Relaxed crystal structures

AlHSe (P-6m2), relaxed in r2SCAN+rVV10:
{"group": "P-6m2", "cell": {"a": 4.179, "c": 3.531}, "sites": [["Al", "1a", 0, 0, 0], ["H", "1b", 0, 0, 0.5], ["Se", "1c", "1/3", "2/3", 0]]}

AlHSe (Pnnm), relaxed in r2SCAN+rVV10:
{"group": "Pnnm", "cell": {"a": 4.972, "b": 11.907, "c": 3.808}, "sites": [["Al", "4g", 0.5134, 0.3388, 0], ["H", "4g", 0.7266, 0.4366, 0], ["Se", "4g", 0.2108, 0.3488, 0.5]]}

AlHSe (I212121), relaxed in r2SCAN+rVV10:
{"group": "I2_12_12_1", "cell": {"a": 4.35, "b": 6.578, "c": 8.487}, "sites": [["Al", "4c", 0, 0.25, 0.1329], ["H", "4b", 0.25, 0.3492, 0], ["Se", "4a", 0.2972, 0, 0.25]]}

AlHSe (P21/c), relaxed in r2SCAN+rVV10:
{"group": "P2_1/c", "cell": {"a": 6.234, "b": 3.73, "c": 9.748, "beta": 115.27}, "sites": [["Al", "4e", -0.0727, 0.2139, 0.1045], ["H", "4e", 0.8933, 0.3562, 0.2527], ["Se", "4e", 0.2871, 0.2729, 0.065]]}

AlHSe (C2), relaxed in r2SCAN+rVV10:
{"group": "C2", "cell": {"a": 6.662, "b": 3.758, "c": 8.313, "beta": 102.9}, "sites": [["Al", "4c", 0.7528, 0, 0.8421], ["H", "4c", 0.8409, 0.1275, 0.0318], ["Se", "4c", 0.3911, 0.0202, 0.7078]]}

AlHSe (C2/m), relaxed in r2SCAN+rVV10:
{"group": "C2/m", "cell": {"a": 6.407, "b": 3.903, "c": 8.576, "beta": 109.3}, "sites": [["Al", "4i", 0.8307, 0, 0.8415], ["H", "4i", 0.8478, 0, 0.0353], ["Se", "4i", 0.4206, 0, 0.7083]]}

AlHSe (P212121), relaxed in r2SCAN+rVV10:
{"group": "P2_12_12_1", "cell": {"a": 6.188, "b": 3.774, "c": 8.413}, "sites": [["Al", "4a", 0.0071, -0.0531, 0.0952], ["H", "4a", 0.8965, 0.0919, 0.2598], ["Se", "4a", 0.3935, 0.0361, 0.0728]]}

AlHSe (Pbca), relaxed in r2SCAN+rVV10:
{"group": "Pbca", "cell": {"a": 12.254, "b": 6.216, "c": 6.066}, "sites": [["Al", "8c", 0.8347, 0.9347, 0.9722], ["H", "8c", 0.9267, 0.0761, 0.8641], ["Se", "8c", 0.8483, 0.9431, 0.3739]]}

AlHSe (P-1), relaxed in r2SCAN+rVV10:
{"group": "P-1", "cell": {"a": 6.38, "b": 6.555, "c": 8.752, "alpha": 78.87, "beta": 107.67, "gamma": 119.98}, "sites": [["Al", "2i", 0.3138, -0.0388, 0.8595], ["Al", "2i", 0.973, 0.3287, 0.8477], ["Al", "2i", 0.6131, 0.6469, 0.8103], ["H", "2i", 0.4201, 0.0956, 0.0336], ["H", "2i", 0.8965, 0.2882, 0.023], ["H", "2i", 0.7196, 0.6243, 0.0069], ["Se", "2i", 0.9324, 0.0058, 0.7241], ["Se", "2i", 0.2264, 0.6574, 0.6874], ["Se", "2i", 0.5708, 0.3147, 0.7009]]}

AlHSe (P21/c), relaxed in r2SCAN+rVV10:
{"group": "P2_1/c", "cell": {"a": 8.483, "b": 7.575, "c": 6.521, "beta": 106.08}, "sites": [["Al", "4e", 0.8375, 0.8636, 1.0334], ["Al", "4e", 0.8466, 0.3763, 0.0545], ["H", "4e", 0.0318, 0.898, 0.1428], ["H", "4e", 0.0367, 0.349, 0.0495], ["Se", "4e", 0.6985, 0.8762, 0.6551], ["Se", "4e", 0.7158, 0.121, 0.1621]]}

AlHSe (P21/m), relaxed in r2SCAN+rVV10:
{"group": "P2_1/m", "cell": {"a": 6.416, "b": 3.902, "c": 8.688, "beta": 106.91}, "sites": [["Al", "2e", 0.0615, 0.25, 0.8655], ["Al", "2e", 0.459, 0.25, 0.199], ["H", "2a", 0, 0, 0], ["H", "2e", 0.3499, 0.25, 0.002], ["Se", "2e", 0.6673, 0.25, 0.6914], ["Se", "2e", 0.8449, 0.25, 0.2828]]}

AlHSe (Pnma), relaxed in r2SCAN+rVV10:
{"group": "Pnma", "cell": {"a": 12.787, "b": 3.914, "c": 8.733}, "sites": [["Al", "4c", 0.0594, 0.25, 0.8742], ["Al", "4c", 0.1906, 0.25, 0.1874], ["H", "4a", 0, 0, 0], ["H", "4c", 0.1724, 0.25, 0.9999], ["Se", "4c", 0.8924, 0.25, 0.7083], ["Se", "4c", 0.8738, 0.25, 0.2744]]}

AlHSe (C2/m), relaxed in r2SCAN+rVV10:
{"group": "C2/m", "cell": {"a": 16.721, "b": 3.903, "c": 6.407, "beta": 98.37}, "sites": [["Al", "4i", 0.1821, 0, 0.088], ["Al", "4i", 0.3496, 0, 0.4178], ["H", "4e", 0.25, 0.25, 0], ["H", "4i", 0.2507, 0, 0.3493], ["Se", "4i", 0.0944, 0, 0.7291], ["Se", "4i", 0.3919, 0, 0.7871]]}

AlHSe (P21/m), relaxed in r2SCAN:
{"group": "P2_1/m", "cell": {"a": 6.44, "b": 3.91, "c": 8.973, "beta": 106.5}, "sites": [["Al", "2e", 0.0639, 0.25, 0.8705], ["Al", "2e", 0.4549, 0.25, 0.1945], ["H", "2a", 0, 0, 0], ["H", "2e", 0.3475, 0.25, 0.0044], ["Se", "2e", 0.6721, 0.25, 0.6996], ["Se", "2e", 0.8388, 0.25, 0.2719]]}

AlHSe (C2/c), relaxed in r2SCAN+rVV10:
{"group": "C2/c", "cell": {"a": 12.624, "b": 5.133, "c": 8.639, "beta": 104.51}, "sites": [["Al", "4a", 0, 0, 0], ["Al", "8f", 0.1622, 0.4634, 0.8902], ["H", "4c", 0.25, 0.25, 0], ["H", "8f", 0.0674, 0.2472, 0.9321], ["Se", "4e", 0, 0.262, 0.25], ["Se", "8f", 0.1733, 0.2427, 0.6333]]}
